Relaxed surfaces of ScFe2BC (Cmcm)

Miller indices refer to the conventional cell with roughly a = 3.3 Å, b = 9.9 Å, c = 6.5 Å. A slab's termination, or an adsorbate's site, needn't be the most stable one. Unless it was free, the lattice is the bulk crystal's, which may come from another functional.

A (112) slab (20 B, 20 C, 40 Fe and 20 Sc atoms), relaxed in r2SCAN:
100
Lattice="9.2208 0 0 2.303 10.3565 0 0 0 25.2174" pbc="T T F"
Fe 0.88 2.402 7.52
Fe 2.031 7.58 7.52
B 8.136 1.865 7.843
B 9.287 7.043 7.843
C 5.773 4.139 7.893
C 6.924 9.317 7.893
Fe 6.122 2.353 8.039
C 1.174 4.119 7.971
Fe 7.274 7.531 8.039
C 2.325 9.297 7.971
Sc 3.466 3.783 8.069
Sc 4.617 8.961 8.069
Sc 8.085 4.521 8.199
Sc 9.236 9.699 8.199
Fe 4.319 0.711 8.284
Fe 5.471 5.889 8.284
B 2.325 1.268 8.655
B 3.477 6.446 8.655
Fe 0.268 0.55 8.782
Fe 1.419 5.728 8.782
Fe 7.764 1.976 9.78
Fe 8.915 7.154 9.78
B 5.774 1.281 9.864
B 6.925 6.459 9.864
Fe 3.755 1.881 10.231
Fe 4.907 7.059 10.231
Sc 1.151 3.229 10.264
C 8.067 3.64 10.35
C 3.467 3.667 10.343
Sc 2.303 8.407 10.264
C 4.618 8.846 10.343
C 9.219 8.819 10.35
Sc 5.77 4.053 10.446
Sc 6.922 9.232 10.446
Fe 2.03 0.248 10.474
Fe 3.181 5.426 10.474
B 9.227 0.766 10.907
B 10.379 5.944 10.907
Fe 7.206 0.09 11.047
Fe 8.358 5.268 11.047
Fe 5.498 1.478 11.949
Fe 6.65 6.656 11.949
B 3.466 0.821 12.075
B 4.618 5.999 12.075
Fe 1.44 1.356 12.484
Sc 8.076 2.724 12.532
Fe 2.592 6.534 12.484
Sc 9.227 7.902 12.532
C 1.16 3.126 12.609
C 5.771 3.126 12.609
C 2.312 8.304 12.609
C 6.922 8.304 12.609
Sc 3.465 3.528 12.686
Fe 10.101 4.896 12.734
Sc 4.617 8.706 12.686
Fe 11.252 10.074 12.734
B 6.923 0.253 13.142
B 8.075 5.431 13.142
Fe 6.043 4.773 13.268
Fe 7.194 9.952 13.268
Fe 3.183 0.983 14.171
Fe 4.335 6.162 14.171
B 1.162 0.308 14.31
B 2.314 5.486 14.31
Fe 8.36 0.825 14.744
Fe 9.511 6.004 14.744
Sc 5.771 2.198 14.772
Sc 6.923 7.377 14.772
C 3.474 2.611 14.868
C 8.074 2.584 14.875
C 4.625 7.789 14.868
C 9.226 7.763 14.875
Sc 1.169 3.023 14.953
Fe 7.786 4.371 14.987
Sc 2.321 8.201 14.953
Fe 8.937 9.549 14.987
Fe 3.777 4.276 15.437
B 5.767 4.971 15.353
Fe 4.929 9.454 15.437
B 6.919 10.149 15.353
Fe 0.901 0.523 16.436
Fe 2.053 5.702 16.436
B 9.216 4.984 16.562
B 10.368 10.162 16.562
Fe 6.07 0.363 16.934
Fe 7.222 5.541 16.934
Sc 3.456 1.731 17.018
Sc 4.608 6.909 17.018
Sc 8.075 2.468 17.149
Sc 9.227 7.647 17.149
C 1.147 2.133 17.247
Fe 5.419 3.898 17.178
C 2.298 7.311 17.247
Fe 6.57 9.077 17.178
C 5.768 2.113 17.324
C 6.92 7.291 17.324
B 3.405 4.387 17.375
B 4.557 9.565 17.375
Fe 1.441 3.85 17.698
Fe 2.592 9.028 17.698

A (110) slab (16 B, 16 C, 32 Fe and 16 Sc atoms), relaxed in r2SCAN:
80
Lattice="6.5231 0 0 0 10.6095 0 0 0 27.0515" pbc="T T F"
Sc 1.631 0.013 7.655
Sc 1.631 5.318 7.655
B 4.892 1.771 8.381
Fe 0.33 2.596 8.412
Fe 2.932 2.596 8.412
B 4.892 7.075 8.381
Fe 0.33 7.901 8.412
Fe 2.932 7.901 8.412
C 0.018 4.326 8.783
C 3.243 4.326 8.783
C 0.018 9.631 8.783
C 3.243 9.631 8.783
Fe 3.654 0.63 9.446
Fe 6.131 0.63 9.446
Fe 3.654 5.935 9.446
Fe 6.131 5.935 9.446
B 1.631 1.499 9.704
B 1.631 6.804 9.704
Sc 4.892 3.479 10.261
Sc 4.892 8.784 10.261
Sc 1.631 4.181 10.573
Sc 1.631 9.486 10.573
B 4.892 0.717 11.163
B 4.892 6.022 11.163
Fe 0.395 1.633 11.439
Fe 2.867 1.633 11.439
Fe 0.395 6.938 11.439
Fe 2.867 6.938 11.439
C 3.266 3.3 11.967
C 6.519 3.3 11.967
C 3.266 8.605 11.967
C 6.519 8.605 11.967
Fe 3.654 4.968 12.518
Fe 6.131 4.968 12.518
Fe 3.654 10.273 12.518
Fe 6.131 10.273 12.518
B 1.631 0.55 12.802
B 1.631 5.855 12.802
Sc 4.892 2.411 13.388
Sc 4.892 7.715 13.388
Sc 1.631 3.195 13.663
Sc 1.631 8.499 13.663
B 4.892 5.055 14.25
B 4.892 10.36 14.25
Fe 0.392 0.638 14.534
Fe 2.87 0.638 14.534
Fe 0.392 5.942 14.534
Fe 2.87 5.942 14.534
C 0.005 2.306 15.084
C 3.257 2.306 15.084
C 0.005 7.61 15.084
C 3.257 7.61 15.084
Fe 3.656 3.972 15.612
Fe 6.128 3.972 15.612
Fe 3.656 9.277 15.612
Fe 6.128 9.277 15.612
B 1.631 4.888 15.888
B 1.631 10.193 15.888
Sc 4.892 1.425 16.479
Sc 4.892 6.729 16.479
Sc 1.631 2.126 16.79
Sc 1.631 7.431 16.79
B 4.892 4.106 17.348
B 4.892 9.411 17.348
Fe 0.392 4.975 17.606
Fe 2.869 4.975 17.606
Fe 0.392 10.28 17.606
Fe 2.869 10.28 17.606
C 3.28 1.279 18.269
C 6.505 1.279 18.269
C 3.28 6.584 18.269
C 6.505 6.584 18.269
Fe 3.592 3.009 18.639
Fe 6.193 3.009 18.639
Fe 3.592 8.314 18.639
Fe 6.193 8.314 18.639
B 1.631 3.835 18.67
B 1.631 9.139 18.67
Sc 4.892 0.288 19.396
Sc 4.892 5.593 19.396

A (111) slab (16 B, 16 C, 32 Fe and 16 Sc atoms), relaxed in r2SCAN with the first 32 atoms held:
80
Lattice="7.2917 0 0 1.4562 10.509 0 0 0 25.9454" pbc="T T F"
Fe 4.024 0.117 11.153
Fe 4.752 5.372 11.153
Sc 2.92 3.04 11.423
Sc 3.649 8.295 11.423
Fe 0.378 1.597 11.58
Fe 1.106 6.851 11.58
B 2.192 0.462 12.196
C 0.734 3.233 12.237
B 2.92 5.717 12.196
C 1.462 8.488 12.237
B 5.838 0.749 12.278
B 6.566 6.004 12.278
Fe 1.089 4.869 12.894
Fe 1.817 10.124 12.894
Sc 5.838 3.426 13.051
Sc 6.566 8.68 13.051
Fe 4.006 1.094 13.321
Fe 4.734 6.349 13.321
C 3.651 2.829 13.637
C 4.379 8.083 13.637
Fe 3.296 4.563 13.954
Fe 4.024 9.818 13.954
Sc 1.464 2.232 14.224
Sc 2.192 7.486 14.224
Fe 6.214 0.788 14.381
Fe 6.942 6.043 14.381
C 6.569 2.424 15.038
B 1.464 4.908 14.996
C 7.297 7.679 15.038
B 2.192 10.163 14.996
B 5.11 5.195 15.079
B 5.838 10.45 15.079
Sc 1.224 5.184 7.563
Sc 1.952 10.439 7.563
C 6.454 4.445 7.825
C 7.182 9.7 7.825
Fe 6.874 2.663 7.943
Fe 7.602 7.918 7.943
Fe 5.393 0.891 8.433
Fe 6.121 6.145 8.433
Sc 4.411 3.851 8.687
Sc 5.139 9.106 8.687
Fe 1.872 2.304 8.792
Fe 2.6 7.559 8.792
C 2.204 4.041 9.225
C 2.932 9.295 9.225
B 3.618 1.27 9.443
B 4.346 6.525 9.443
B 7.308 1.479 9.548
B 8.036 6.734 9.548
Fe 1.802 0.376 10.092
Fe 2.53 5.63 10.092
Sc 7.286 4.232 10.263
Sc 8.014 9.486 10.263
Fe 5.453 1.914 10.518
Fe 6.181 7.169 10.518
C 5.103 3.652 10.837
C 5.831 8.906 10.837
Fe 6.961 4.053 15.625
Fe 7.689 9.308 15.625
Sc 4.354 2.558 15.888
Sc 5.082 7.813 15.888
Fe 2.541 0.304 16.106
Fe 3.269 5.558 16.106
C 2.169 1.993 16.509
C 2.897 7.247 16.509
Fe 1.846 3.741 16.86
Fe 2.574 8.996 16.86
Sc 7.307 1.384 17.016
Sc 8.036 6.639 17.016
Fe 4.803 0.021 17.138
Fe 5.531 5.275 17.138
B 7.197 4.006 17.579
B 3.783 4.357 17.551
B 7.925 9.26 17.579
B 4.511 9.612 17.551
C 5.199 1.562 17.871
C 5.927 6.816 17.871
Fe 5.428 3.275 18.357
Fe 6.156 8.529 18.357

A (010) slab (8 B, 8 C, 16 Fe and 8 Sc atoms, net moment 1.8 μB), relaxed in r2SCAN with the first 20 atoms held:
40
Lattice="3.2585 0 0 0 6.5231 0 0 0 33.7502" pbc="T T F"
Sc 1.629 4.892 12.498
C 0 0 12.91
C 0 3.262 12.91
Sc 1.629 1.631 13.321
Fe 0 3.659 14.664
Fe 0 6.126 14.664
B 1.629 4.892 15.284
B 0 1.631 15.583
Fe 1.629 0.397 16.204
Fe 1.629 2.865 16.204
Sc 0 4.892 17.547
C 1.629 0 17.958
C 1.629 3.262 17.958
Sc 0 1.631 18.369
Fe 1.629 3.659 19.712
Fe 1.629 6.126 19.712
B 0 4.892 20.333
B 1.629 1.631 20.631
Fe 0 0.397 21.252
Fe 0 2.865 21.252
Sc 0 4.892 7.592
C 1.629 3.272 7.851
C 1.629 6.513 7.851
Sc 0 1.631 8.198
Fe 1.629 3.651 9.626
Fe 1.629 6.134 9.626
B 0 4.892 10.247
B 1.629 1.631 10.555
Fe 0 0.401 11.158
Fe 0 2.86 11.158
Sc 1.629 4.892 22.583
C 0 3.265 23.005
C 0 6.52 23.005
Sc 1.629 1.631 23.411
Fe 0 3.659 24.773
Fe 0 6.126 24.773
B 1.629 4.892 25.317
B 0 1.631 25.757
Fe 1.629 0.367 26.285
Fe 1.629 2.894 26.285
